Relaxed structures from a DFT study of these cases:
- MoCl5 adsorbed on a full inhibitor layer of pyridine (bound by pyridine → C5H4N* + H*; 3.8 per nm²) on bare C54-TiSi2(001)
- MoCl5 adsorbed on a full inhibitor layer of pyridine (bound by pyridine → C5H4N* + H*; 3.8 per nm²), less one molecule per cell, on bare C54-TiSi2(001)
- the reaction MoCl5 → MoCl4* + Cl* at a full inhibitor layer of pyridine (bound by pyridine → C5H4N* + H*; 3.8 per nm²), less one molecule per cell, on bare C54-TiSi2(001)

They can include metastable forms and reference structures, such as a clean host or a free molecule. Learned potentials proposed many of the starting structures, and made any amorphous part.

A slab (C30Cl5H30MoN6Si64Ti32, net moment 3 μB), relaxed in r2SCAN+rVV10 with the first 48 atoms held:
168
Lattice="12.5473 0 0 -1.763 12.492 0 0 0 25" pbc="T T F"
Si 4.962 0.254 6
Ti 2.242 0.781 6
Si 12.07 1.307 6
Si 9.447 1.816 6
Ti 6.727 2.342 6
Si 4.008 2.869 6
Si 1.384 3.377 6
Ti 11.212 3.904 6
Si 8.493 4.43 6
Si 5.869 4.939 6
Ti 3.15 5.465 6
Si 0.43 5.992 6
Si 10.354 6.5 6
Ti 7.634 7.027 6
Si 4.915 7.553 6
Si 2.292 8.062 6
Ti -0.428 8.588 6
Si 9.4 9.115 6
Si 6.776 9.623 6
Ti 4.057 10.15 6
Si 1.338 10.676 6
Si -1.286 11.184 6
Ti 8.542 11.711 6
Si 5.822 12.238 6
Ti 0 0 8.127
Si 9.828 0.527 8.127
Si 7.204 1.035 8.127
Ti 4.485 1.562 8.127
Si 1.765 2.088 8.127
Si 11.689 2.596 8.127
Ti 8.97 3.123 8.127
Si 6.25 3.65 8.127
Si 3.627 4.158 8.127
Ti 0.907 4.684 8.127
Si 10.735 5.211 8.127
Si 8.112 5.719 8.127
Ti 5.392 6.246 8.127
Si 2.673 6.773 8.127
Si 0.049 7.281 8.127
Ti 9.877 7.808 8.127
Si 7.158 8.334 8.127
Si 4.534 8.842 8.127
Ti 1.815 9.369 8.127
Si -0.905 9.896 8.127
Si 9.019 10.404 8.127
Ti 6.299 10.931 8.127
Si 3.58 11.457 8.127
Si 0.956 11.965 8.127
Si 3.561 0.513 10.227
Si 0.892 1.035 10.249
Si 5.411 2.563 10.243
Si 4.508 5.203 10.227
Si 1.827 5.721 10.232
Si 9.126 6.672 10.188
Si 6.16 7.365 10.233
Si 0.853 8.327 10.205
Ti 6.263 0.026 10.349
Ti 10.746 1.565 10.34
Si 8.043 2.07 10.262
Ti 2.692 3.128 10.3
Si -0.018 3.635 10.273
Si 9.894 4.119 10.27
Ti -0.852 6.195 10.261
Ti 8.099 9.319 10.273
Si 5.385 9.91 10.305
Si 2.741 10.425 10.284
Si 9.844 11.418 10.268
Si 7.194 11.935 10.282
Ti 7.179 4.702 10.373
Ti 3.557 7.848 10.363
Si 10.729 8.86 10.392
Ti 0.025 10.925 10.352
Si 7.788 7.254 11.934
H -0.722 11.011 12.058
Si 3.401 1.761 12.221
Si 11.393 0.192 12.278
Ti 4.985 3.878 12.316
Si 4.051 6.291 12.299
Si 11.473 7.59 12.311
Si 0.751 9.454 12.314
Si 7.779 10.699 12.322
Ti 0.567 2.322 12.435
Si 7.813 3.227 12.371
Si -0.274 4.836 12.354
Ti 9.428 5.397 12.398
Ti 1.433 6.991 12.37
Si 4.873 11.107 12.408
Si 1.582 0.059 12.453
Ti 8.599 0.723 12.452
Si 2.29 4.544 12.495
Ti 2.235 11.718 12.512
Si 5.953 1.495 12.617
Si 10.457 3.026 12.57
Ti 5.811 8.599 12.589
Si 3.15 9.196 12.67
Ti 10.313 10.226 12.696
Si 6.857 5.393 13.209
H 4.741 7.192 13.358
H 6.843 9.955 13.394
H 5.751 11.926 13.486
H 0.593 11.754 13.604
C 10.385 7.454 13.823
H 6.036 4.118 13.869
N 9.715 8.618 14.067
C 2.405 3.773 14.231
C 10.297 2.315 14.336
C 5.619 0.918 14.41
N 9.438 1.25 14.398
N 1.527 2.727 14.366
N 2.09 7.369 14.393
C 2.895 8.471 14.438
N 2.902 12.436 14.483
H 11.038 5.547 14.587
N 6.35 7.801 14.615
C 10.449 6.435 14.795
C 6.536 6.459 14.766
Cl 10.179 11.517 14.94
H 3.91 4.98 15.164
C 3.236 4.139 15.287
C 9.128 8.772 15.277
H 11.595 3.623 15.422
H 1.018 5.942 15.424
Cl -0.063 9.399 15.361
H 8.512 9.651 15.405
C 1.484 2.047 15.526
H 6.915 2.229 15.491
C 10.897 2.797 15.496
C 1.675 6.797 15.533
H 6.116 9.633 15.539
C 9.214 0.659 15.585
H 0.805 1.203 15.58
C 6.157 1.458 15.575
H 6.8 12.284 15.574
C 6.197 8.565 15.711
C 3.268 8.999 15.667
H 3.87 9.897 15.692
H 1.645 11.305 15.688
C 2.444 12.04 15.686
C 6.469 5.887 16.036
C 9.898 6.628 16.044
H 6.598 4.814 16.132
C 9.24 7.834 16.3
C 3.165 3.452 16.492
C 2.275 2.39 16.61
C 10.632 2.203 16.723
C 5.721 1.012 16.815
C 9.774 1.111 16.766
H 9.99 5.878 16.82
C 2.025 7.282 16.78
C 2.826 8.413 16.845
C 4.717 0.05 16.87
Mo 10.757 10.008 16.913
C 6.139 8.051 16.992
C 6.249 6.677 17.157
H 8.756 8.021 17.246
H 3.795 3.74 17.326
H 2.19 1.806 17.517
H 11.107 2.564 17.627
H 9.58 0.576 17.684
H 6.143 1.422 17.726
H 1.625 6.819 17.671
H 6.034 8.725 17.832
H 3.081 8.847 17.805
Cl -0.616 11.819 17.821
H 2.539 12.193 17.807
Cl 8.675 10.523 18.039
H 6.2 6.235 18.145
Cl -1.049 8.458 18.538

A slab (C30Cl5H30MoN6Si64Ti32, net moment 2.8 μB), relaxed in r2SCAN+rVV10 with the first 48 atoms held:
168
Lattice="12.5473 0 0 -1.763 12.492 0 0 0 25" pbc="T T F"
Si 4.962 0.254 6
Ti 2.242 0.781 6
Si 12.07 1.307 6
Si 9.447 1.816 6
Ti 6.727 2.342 6
Si 4.008 2.869 6
Si 1.384 3.377 6
Ti 11.212 3.904 6
Si 8.493 4.43 6
Si 5.869 4.939 6
Ti 3.15 5.465 6
Si 0.43 5.992 6
Si 10.354 6.5 6
Ti 7.634 7.027 6
Si 4.915 7.553 6
Si 2.292 8.062 6
Ti -0.428 8.588 6
Si 9.4 9.115 6
Si 6.776 9.623 6
Ti 4.057 10.15 6
Si 1.338 10.676 6
Si -1.286 11.184 6
Ti 8.542 11.711 6
Si 5.822 12.238 6
Ti 0 0 8.127
Si 9.828 0.527 8.127
Si 7.204 1.035 8.127
Ti 4.485 1.562 8.127
Si 1.765 2.088 8.127
Si 11.689 2.596 8.127
Ti 8.97 3.123 8.127
Si 6.25 3.65 8.127
Si 3.627 4.158 8.127
Ti 0.907 4.684 8.127
Si 10.735 5.211 8.127
Si 8.112 5.719 8.127
Ti 5.392 6.246 8.127
Si 2.673 6.773 8.127
Si 0.049 7.281 8.127
Ti 9.877 7.808 8.127
Si 7.158 8.334 8.127
Si 4.534 8.842 8.127
Ti 1.815 9.369 8.127
Si -0.905 9.896 8.127
Si 9.019 10.404 8.127
Ti 6.299 10.931 8.127
Si 3.58 11.457 8.127
Si 0.956 11.965 8.127
Si 3.558 0.506 10.22
Si 0.911 1.023 10.248
Si 5.402 2.563 10.246
Si 4.503 5.208 10.227
Si 1.822 5.729 10.227
Ti -0.856 6.185 10.241
Si 9.116 6.674 10.187
Si 6.156 7.375 10.236
Si 0.837 8.35 10.226
Ti 6.264 0.028 10.347
Ti 10.759 1.552 10.346
Si 8.046 2.061 10.264
Ti 2.686 3.139 10.298
Si -0.011 3.629 10.273
Si 9.892 4.114 10.265
Ti 8.107 9.322 10.282
Si 5.381 9.913 10.315
Si 2.741 10.445 10.284
Ti 0.022 10.929 10.299
Si 9.888 11.402 10.272
Si 7.204 11.925 10.298
Ti 7.177 4.697 10.369
Ti 3.54 7.86 10.365
Si 10.75 8.859 10.413
Si 7.788 7.268 11.945
Si 3.319 1.734 12.205
Si 11.429 0.168 12.278
Ti 4.955 3.876 12.32
Si 4.038 6.31 12.298
Si 11.462 7.489 12.305
Si 7.8 10.701 12.343
Ti 0.591 2.301 12.438
Si 7.803 3.223 12.371
Si -0.279 4.832 12.353
Ti 9.421 5.392 12.39
Ti 1.406 7.019 12.353
Si 0.508 9.565 12.394
Si 4.847 11.1 12.41
Si -0.291 12.356 12.388
Ti 8.599 0.726 12.468
Si 10.473 3.026 12.54
Si 2.281 4.569 12.494
Ti 2.209 11.739 12.504
Si 5.93 1.493 12.61
Ti 5.791 8.592 12.605
Si 3.02 9.234 12.619
Ti 10.413 10.248 12.671
Si 6.836 5.388 13.185
H 4.689 7.215 13.383
H 6.824 9.961 13.389
H 5.739 11.923 13.481
H -0.501 9.854 13.591
H 0.64 11.791 13.6
H 6.021 4.107 13.854
C 10.433 7.438 13.857
N 9.819 8.635 14.077
C 2.425 3.775 14.219
C 10.333 2.341 14.311
N 1.571 2.708 14.348
C 5.602 0.913 14.406
N 9.465 1.286 14.406
N 2.018 7.417 14.383
C 2.84 8.509 14.399
N 2.887 12.431 14.477
N 6.352 7.777 14.622
H 10.999 5.517 14.651
C 6.529 6.431 14.755
C 10.448 6.431 14.842
Cl 10.295 11.523 14.984
H 3.919 4.992 15.158
H 11.667 3.656 15.343
C 3.261 4.137 15.272
C 9.173 8.803 15.252
H 8.564 9.692 15.342
C 10.953 2.846 15.449
H 1.028 5.955 15.443
C 1.541 2.018 15.502
H 6.905 2.213 15.495
C 1.698 6.802 15.528
C 9.242 0.736 15.611
H 0.864 1.171 15.557
C 6.148 1.44 15.574
C 3.313 8.992 15.61
H 6.158 9.598 15.581
H 3.923 9.885 15.617
H 6.827 12.363 15.637
C 6.214 8.525 15.729
H 1.648 11.273 15.677
C 2.445 12.012 15.678
C 6.458 5.84 16.015
H 6.581 4.764 16.093
C 9.865 6.655 16.073
Cl -0.062 9.386 16.168
C 9.211 7.868 16.282
C 3.219 3.426 16.466
C 2.341 2.355 16.582
C 10.682 2.301 16.696
C 5.73 0.971 16.812
C 9.806 1.228 16.776
C 2.173 7.227 16.756
C 2.98 8.353 16.797
C 4.732 0.001 16.864
H 9.91 5.91 16.86
C 6.146 7.989 17.002
C 6.241 6.613 17.147
H 8.677 8.065 17.198
Mo 10.494 10.18 17.158
H 3.859 3.708 17.295
H 2.265 1.762 17.484
H 11.166 2.682 17.587
H 9.602 0.731 17.713
H 6.164 1.365 17.724
H 1.863 6.718 17.659
H 3.325 8.745 17.747
Cl 8.184 10.641 17.768
H 2.576 12.122 17.802
H 6.055 8.654 17.85
H 6.186 6.157 18.129
Cl -1.17 12.124 18.102
Cl 10.779 8.807 19.038

A slab (C30Cl5H30MoN6Si64Ti32, net moment 2.8 μB), relaxed in r2SCAN+rVV10 with the first 48 atoms held:
168
Lattice="12.5473 0 0 -1.763 12.492 0 0 0 25" pbc="T T F"
Si 4.962 0.254 6
Ti 2.242 0.781 6
Si 12.07 1.307 6
Si 9.447 1.816 6
Ti 6.727 2.342 6
Si 4.008 2.869 6
Si 1.384 3.377 6
Ti 11.212 3.904 6
Si 8.493 4.43 6
Si 5.869 4.939 6
Ti 3.15 5.465 6
Si 0.43 5.992 6
Si 10.354 6.5 6
Ti 7.634 7.027 6
Si 4.915 7.553 6
Si 2.292 8.062 6
Ti -0.428 8.588 6
Si 9.4 9.115 6
Si 6.776 9.623 6
Ti 4.057 10.15 6
Si 1.338 10.676 6
Si -1.286 11.184 6
Ti 8.542 11.711 6
Si 5.822 12.238 6
Ti 0 0 8.127
Si 9.828 0.527 8.127
Si 7.204 1.035 8.127
Ti 4.485 1.562 8.127
Si 1.765 2.088 8.127
Si 11.689 2.596 8.127
Ti 8.97 3.123 8.127
Si 6.25 3.65 8.127
Si 3.627 4.158 8.127
Ti 0.907 4.684 8.127
Si 10.735 5.211 8.127
Si 8.112 5.719 8.127
Ti 5.392 6.246 8.127
Si 2.673 6.773 8.127
Si 0.049 7.281 8.127
Ti 9.877 7.808 8.127
Si 7.158 8.334 8.127
Si 4.534 8.842 8.127
Ti 1.815 9.369 8.127
Si -0.905 9.896 8.127
Si 9.019 10.404 8.127
Ti 6.299 10.931 8.127
Si 3.58 11.457 8.127
Si 0.956 11.965 8.127
Si 9.897 4.1 10.247
Si 4.495 5.212 10.234
Si 1.844 5.712 10.212
Ti -0.844 6.172 10.214
Si 9.137 6.657 10.173
Si 6.153 7.378 10.223
Si 0.828 8.337 10.218
Ti 6.239 0.029 10.341
Si 3.522 0.553 10.252
Si 0.914 1.051 10.286
Si 8.043 2.08 10.266
Si 5.431 2.598 10.255
Ti 2.706 3.129 10.345
Si 0.004 3.609 10.288
Ti 7.166 4.727 10.33
Ti 3.545 7.867 10.328
Ti 8.116 9.302 10.262
Si 5.398 9.907 10.293
Si 2.738 10.439 10.26
Ti 0.011 10.945 10.305
Si 9.886 11.411 10.315
Si 7.206 11.908 10.316
Ti 10.766 1.523 10.365
Si 10.761 8.859 10.418
Si 7.792 7.242 11.91
Si 7.716 3.274 12.348
Si -0.273 4.853 12.33
Si 4.069 6.4 12.262
Ti 1.401 7.013 12.339
Si 11.438 7.427 12.28
Si 0.611 9.585 12.345
Si 7.903 10.654 12.318
Ti 8.555 0.763 12.428
Si 3.2 1.777 12.429
Si 10.321 2.966 12.432
Ti 4.948 3.904 12.377
Si 2.333 4.599 12.442
Ti 9.428 5.39 12.383
Si 4.865 11.059 12.384
Ti 2.249 11.734 12.439
Si -0.294 12.377 12.415
Si 11.23 0.172 12.518
Si 5.865 1.481 12.542
Ti 0.464 2.305 12.532
Ti 5.839 8.621 12.565
Si 3.049 9.181 12.633
Ti 10.497 10.257 12.696
Si 6.865 5.427 13.225
H 6.845 10.018 13.333
H 4.748 7.268 13.369
H 5.775 11.885 13.429
H -0.402 9.701 13.529
H 0.781 11.673 13.534
C 10.388 7.326 13.829
H 5.988 4.212 13.92
N 10.166 0.704 14.016
C 9.766 2.045 13.964
C 3.116 3.987 14.068
N 3.108 2.616 14.175
N 9.956 8.579 14.187
C 5.714 0.823 14.332
N 1.737 7.503 14.387
C 2.736 8.434 14.41
N 3.084 12.261 14.397
H 10.701 5.27 14.45
N 6.47 7.89 14.579
C 10.29 6.247 14.726
C 6.594 6.542 14.762
Cl 0.142 2.272 14.965
Cl -1.431 11.257 15.029
C 9.296 2.685 15.146
H 8.989 3.722 15.057
H 3.54 5.823 15.081
C 10.029 0.018 15.227
C 3.431 4.752 15.193
H 8.366 11.435 15.162
H 2.975 0.976 15.433
C 3.155 2.038 15.389
H 6.903 2.211 15.423
H 0.454 6.26 15.419
C 9.53 8.747 15.446
C 6.268 1.34 15.495
C 1.239 7 15.526
H 6.386 9.761 15.454
C 3.292 8.788 15.633
H 1.998 10.979 15.599
C 2.773 11.735 15.596
C 6.426 8.694 15.657
H 4.095 9.51 15.655
H 9.243 9.743 15.744
C 9.852 6.45 16.027
C 6.541 6.013 16.052
H 6.599 4.935 16.176
C 9.256 2.04 16.337
C 9.593 0.652 16.369
C 3.555 4.152 16.435
C 9.504 7.737 16.399
C 3.355 2.779 16.535
Mo 12.086 0.387 16.741
C 6.008 0.744 16.721
H 9.828 5.628 16.735
C 1.717 7.381 16.768
C 2.777 8.277 16.82
C 3.359 12.165 16.773
C 6.396 8.22 16.954
H 9.39 0.057 17.248
C 6.419 6.844 17.156
H 8.978 2.542 17.253
H 3.762 4.751 17.314
H 9.211 7.99 17.408
H 3.329 2.266 17.486
Cl 1.722 0.098 17.624
H 6.458 1.133 17.628
H 1.273 6.969 17.664
H 3.063 11.711 17.709
H 3.19 8.587 17.773
H 6.366 8.921 17.779
Cl 9.516 11.055 18.045
H 6.378 6.432 18.157
Cl 11.681 2.091 18.334

A slab (C30H30N6Si64Ti32), relaxed in r2SCAN+rVV10 with the first 48 atoms held:
162
Lattice="12.5473 0 0 -1.763 12.492 0 0 0 25" pbc="T T F"
Si 4.962 0.254 6
Ti 2.242 0.781 6
Si 12.07 1.307 6
Si 9.447 1.816 6
Ti 6.727 2.342 6
Si 4.008 2.869 6
Si 1.384 3.377 6
Ti 11.212 3.904 6
Si 8.493 4.43 6
Si 5.869 4.939 6
Ti 3.15 5.465 6
Si 0.43 5.992 6
Si 10.354 6.5 6
Ti 7.634 7.027 6
Si 4.915 7.553 6
Si 2.292 8.062 6
Ti -0.428 8.588 6
Si 9.4 9.115 6
Si 6.776 9.623 6
Ti 4.057 10.15 6
Si 1.338 10.676 6
Si -1.286 11.184 6
Ti 8.542 11.711 6
Si 5.822 12.238 6
Ti 0 0 8.127
Si 9.828 0.527 8.127
Si 7.204 1.035 8.127
Ti 4.485 1.562 8.127
Si 1.765 2.088 8.127
Si 11.689 2.596 8.127
Ti 8.97 3.123 8.127
Si 6.25 3.65 8.127
Si 3.627 4.158 8.127
Ti 0.907 4.684 8.127
Si 10.735 5.211 8.127
Si 8.112 5.719 8.127
Ti 5.392 6.246 8.127
Si 2.673 6.773 8.127
Si 0.049 7.281 8.127
Ti 9.877 7.808 8.127
Si 7.158 8.334 8.127
Si 4.534 8.842 8.127
Ti 1.815 9.369 8.127
Si -0.905 9.896 8.127
Si 9.019 10.404 8.127
Ti 6.299 10.931 8.127
Si 3.58 11.457 8.127
Si 0.956 11.965 8.127
Si 3.54 0.524 10.238
Si 5.408 2.567 10.248
Si 4.491 5.22 10.235
Si 1.824 5.735 10.239
Ti -0.853 6.185 10.227
Si 9.123 6.654 10.172
Si 6.158 7.379 10.233
Si 0.854 8.344 10.227
Ti 6.253 0.028 10.343
Si 0.931 1.025 10.261
Si 8.051 2.076 10.274
Ti 2.681 3.153 10.312
Si -0.026 3.635 10.274
Si 9.901 4.098 10.266
Si 10.776 8.818 10.344
Ti 8.124 9.303 10.254
Si 5.388 9.917 10.307
Si 2.734 10.446 10.28
Ti 0.008 10.937 10.305
Si 9.882 11.427 10.27
Si 7.197 11.927 10.303
Ti 10.772 1.528 10.385
Ti 7.163 4.714 10.361
Ti 3.549 7.858 10.367
Si 7.808 7.269 11.922
Si 3.308 1.755 12.236
Ti 4.983 3.899 12.31
Si -0.261 4.885 12.349
Si 4.046 6.319 12.329
Si 11.434 7.471 12.28
Si 7.892 10.672 12.291
Ti 8.624 0.765 12.431
Ti 0.568 2.341 12.421
Si 7.78 3.264 12.375
Ti 9.438 5.4 12.39
Ti 1.4 7.044 12.373
Si 0.538 9.575 12.365
Si 4.874 11.105 12.413
Si -0.381 12.339 12.443
Si 11.305 0.148 12.498
Si 10.371 2.966 12.509
Si 2.295 4.592 12.542
Ti 10.475 10.167 12.489
Ti 2.222 11.746 12.484
Si 5.939 1.503 12.576
Ti 5.822 8.611 12.574
Si 3.069 9.252 12.595
Si 6.858 5.425 13.21
H 6.839 10.025 13.315
H 4.702 7.243 13.407
H 5.774 11.937 13.483
H -0.511 9.981 13.554
H 0.663 11.799 13.583
C 10.378 7.466 13.839
H 5.979 4.202 13.905
N 10.322 0.652 14.034
C 9.936 2 14.068
N 10.063 8.764 14.19
C 2.271 3.824 14.288
C 5.604 0.945 14.373
N 1.361 2.795 14.373
N 1.939 7.557 14.401
C 2.842 8.588 14.386
H 10.526 5.404 14.491
N 2.908 12.443 14.456
N 6.478 7.887 14.573
C 6.595 6.534 14.749
C 10.213 6.42 14.765
H 8.536 11.298 14.984
C 8.342 12.35 15.145
C 9.445 2.52 15.297
H 9.139 3.563 15.305
H 3.733 4.997 15.324
H 6.844 2.316 15.436
C 3.016 4.186 15.41
H 0.46 1.346 15.543
C 6.107 1.53 15.533
C 1.186 2.154 15.543
H 0.796 6.241 15.504
C 9.787 9.007 15.482
H 6.41 9.755 15.452
C 1.513 7.053 15.57
C 3.337 9.086 15.587
H 4.043 9.906 15.561
C 6.451 8.688 15.654
H 1.687 11.297 15.663
C 2.454 12.063 15.665
H 9.679 10.048 15.763
C 6.548 6.001 16.039
C 9.836 6.686 16.07
H 6.597 4.922 16.154
C 9.68 0.365 16.329
C 9.368 1.753 16.426
C 9.678 8.019 16.445
C 2.831 3.521 16.614
C 1.895 2.488 16.681
C 4.689 0.114 16.843
C 5.663 1.113 16.777
H 9.714 5.884 16.788
C 1.958 7.535 16.788
C 2.893 8.569 16.797
C 6.43 8.207 16.949
C 6.446 6.829 17.147
H 7.789 12.192 17.174
H 9.031 2.175 17.366
H 3.41 3.798 17.489
H 9.455 8.296 17.466
H 1.723 1.938 17.597
H 6.054 1.564 17.683
H 1.578 7.104 17.705
H 3.263 8.969 17.734
H 6.388 8.903 17.777
H 2.526 12.262 17.789
H 6.401 6.413 18.148

A slab (C25Cl5H25MoN5Si64Ti32, net moment 0.9 μB), relaxed in r2SCAN+rVV10 with the first 48 atoms held:
157
Lattice="12.5473 0 0 -1.763 12.492 0 0 0 25" pbc="T T F"
Si 4.962 0.254 6
Ti 2.242 0.781 6
Si 12.07 1.307 6
Si 9.447 1.816 6
Ti 6.727 2.342 6
Si 4.008 2.869 6
Si 1.384 3.377 6
Ti 11.212 3.904 6
Si 8.493 4.43 6
Si 5.869 4.939 6
Ti 3.15 5.465 6
Si 0.43 5.992 6
Si 10.354 6.5 6
Ti 7.634 7.027 6
Si 4.915 7.553 6
Si 2.292 8.062 6
Ti -0.428 8.588 6
Si 9.4 9.115 6
Si 6.776 9.623 6
Ti 4.057 10.15 6
Si 1.338 10.676 6
Si -1.286 11.184 6
Ti 8.542 11.711 6
Si 5.822 12.238 6
Ti 0 0 8.127
Si 9.828 0.527 8.127
Si 7.204 1.035 8.127
Ti 4.485 1.562 8.127
Si 1.765 2.088 8.127
Si 11.689 2.596 8.127
Ti 8.97 3.123 8.127
Si 6.25 3.65 8.127
Si 3.627 4.158 8.127
Ti 0.907 4.684 8.127
Si 10.735 5.211 8.127
Si 8.112 5.719 8.127
Ti 5.392 6.246 8.127
Si 2.673 6.773 8.127
Si 0.049 7.281 8.127
Ti 9.877 7.808 8.127
Si 7.158 8.334 8.127
Si 4.534 8.842 8.127
Ti 1.815 9.369 8.127
Si -0.905 9.896 8.127
Si 9.019 10.404 8.127
Ti 6.299 10.931 8.127
Si 3.58 11.457 8.127
Si 0.956 11.965 8.127
Si 3.539 0.548 10.243
Si 0.924 1.032 10.211
Si 8.06 2.035 10.224
Si 9.885 4.139 10.243
Si 8.954 6.746 10.192
Si 0.859 8.306 10.245
Ti 8.123 9.347 10.216
Si 9.9 11.412 10.238
Ti 6.258 0.017 10.325
Si 5.383 2.599 10.29
Ti 2.662 3.162 10.336
Si -0.048 3.671 10.28
Ti 7.187 4.661 10.302
Si 4.49 5.224 10.314
Si 1.825 5.729 10.278
Ti 11.659 6.245 10.302
Si 6.273 7.333 10.303
Si 10.841 8.815 10.302
Si 5.423 9.871 10.328
Si 2.769 10.417 10.279
Ti 0.043 10.928 10.26
Si 7.187 11.943 10.27
Ti 10.774 1.549 10.379
Ti 3.573 7.817 10.437
Si 8.671 7.95 12.196
Si 11.425 0.086 12.327
Si 3.349 1.807 12.261
Si 7.78 3.168 12.268
Ti 9.377 5.445 12.334
Si 6.782 6.111 12.304
Si 0.563 9.59 12.321
Si 7.895 10.753 12.257
Si -0.306 12.332 12.326
Ti 8.594 0.732 12.425
Ti 0.498 2.256 12.363
Si -0.392 4.882 12.411
Ti 1.347 7.032 12.434
Si 4.866 11.11 12.377
Si 5.907 1.405 12.549
Ti 5.061 3.934 12.529
Si 3.928 6.244 12.485
Ti 10.474 10.14 12.469
Ti 2.195 11.755 12.482
Si 10.369 3.031 12.583
Si 11.209 7.486 12.597
Ti 6.054 8.603 12.642
Si 3.162 9.261 12.61
Si 2.148 4.45 12.69
H 6.935 10.134 13.309
H -0.469 10.014 13.469
H 5.745 11.886 13.461
H 4.848 7.18 13.639
H 0.606 11.81 13.558
C 10.209 2.309 14.343
N 1.172 2.418 14.348
C 5.624 0.807 14.367
N 9.49 1.138 14.355
C 1.857 3.598 14.426
N 1.781 7.793 14.43
C 10.727 7.936 14.419
C 2.708 8.795 14.399
N 10.277 9.224 14.45
N 4.518 0.022 14.466
Cl 8.376 5.326 14.519
Mo 5.945 6.171 14.732
Cl 5.291 3.856 14.878
Cl 6.637 8.519 15.011
H 0.418 0.74 15.28
C 0.95 1.673 15.441
H 7.17 1.835 15.432
H 7.035 12.013 15.445
C 9.339 0.46 15.509
C 6.286 1.22 15.52
C 10.669 2.846 15.542
H 11.218 3.781 15.518
H 10.99 6.134 15.542
H 3.851 10.2 15.531
H 9.495 10.791 15.54
H 0.541 6.62 15.573
C 10.674 7.17 15.58
C 1.202 7.475 15.593
C 3.057 9.464 15.565
C 9.826 9.758 15.593
C 2.204 4.082 15.681
H 1.312 11.672 15.674
C 2.218 12.265 15.67
H 2.715 5.03 15.761
Cl 4.114 6.664 16.108
C 9.808 0.943 16.716
C 1.348 2.083 16.698
C 10.455 2.178 16.738
C 2.376 9.199 16.745
C 4.556 0.229 16.843
C 5.752 0.933 16.769
C 1.954 3.328 16.821
C 10.154 7.701 16.751
C 1.424 8.189 16.758
C 9.745 9.029 16.766
Cl 6.894 5.849 16.984
H 9.644 0.371 17.621
H 1.159 1.449 17.556
H 10.04 7.08 17.63
H 2.613 9.748 17.649
H 6.238 1.302 17.665
H 10.808 2.598 17.672
H 0.889 7.921 17.66
H 9.325 9.481 17.654
H 4.075 0.025 17.791
H 2.254 3.706 17.791
